Relaxed point defects in WB (I41/amd)

Each is one defect in a periodic cell, named by the atoms that it adds and removes. Nearby atoms may have rearranged, and its site needn't be the most stable one. Unless it was free, the lattice is the bulk crystal's, which may come from another functional.

One interstitial H atom (B36HW36), relaxed in r2SCAN with the lattice free:
73
Lattice="-9.3943 0 0 0 -9.3943 0 4.6971 4.6971 8.466" pbc="T T T"
B -6.252 -8.614 0.516
B -3.125 -8.606 0.513
B 0.015 -8.606 0.513
B -6.252 -5.482 0.516
B -3.125 -5.49 0.513
B 0.015 -5.49 0.513
B -6.252 -2.351 0.517
B -3.142 -2.351 0.473
B 0.033 -2.351 0.473
W -7.815 -7.048 1.206
W -4.689 -7.048 1.206
W -1.555 -7.048 1.206
W -1.555 -3.957 1.177
W -7.818 -3.92 1.201
W -4.686 -3.92 1.201
W -7.818 -0.782 1.201
W -4.686 -0.782 1.201
W -1.555 -0.745 1.177
H -1.555 -2.351 2.103
W -6.252 -5.485 3.001
W -3.124 -5.482 3.005
W 0.014 -5.482 3.005
W -6.252 -2.351 3.001
W -3.161 -2.351 3.03
W 0.051 -2.351 3.03
W -6.252 0.783 3.001
W -3.124 0.78 3.006
W 0.014 0.78 3.006
B -4.686 -7.048 3.691
B -1.555 -7.048 3.69
B 1.576 -7.048 3.691
B -4.694 -3.921 3.694
B -1.555 -3.938 3.734
B 1.584 -3.921 3.694
B -4.694 -0.781 3.694
B -1.555 -0.763 3.734
B 1.584 -0.781 3.694
B -6.252 2.346 4.747
B -3.12 2.346 4.748
B 0.01 2.346 4.748
B -6.252 -3.918 4.752
B -3.124 -3.921 4.762
B 0.014 -3.921 4.762
B -6.252 -0.784 4.752
B -3.124 -0.78 4.762
B 0.014 -0.78 4.762
W -4.688 -5.484 5.437
W -1.555 -5.487 5.443
W 1.578 -5.484 5.437
W -4.689 -2.351 5.443
W -1.555 -2.351 5.444
W 1.58 -2.351 5.443
W -4.688 0.782 5.437
W -1.555 0.785 5.443
W 1.578 0.782 5.437
W -3.119 -3.915 7.236
W 0.01 -3.915 7.236
W 3.142 -3.913 7.23
W -3.119 -0.787 7.236
W 0.01 -0.787 7.236
W 3.142 -0.788 7.23
W -3.116 2.346 7.23
W 0.006 2.346 7.23
W 3.142 2.346 7.229
B -4.685 -2.351 7.921
B -1.555 -2.351 7.926
B 1.575 -2.351 7.921
B -4.681 0.777 7.911
B -1.555 0.781 7.925
B 1.572 0.777 7.911
B -4.681 3.915 7.911
B -1.555 3.912 7.925
B 1.572 3.915 7.911
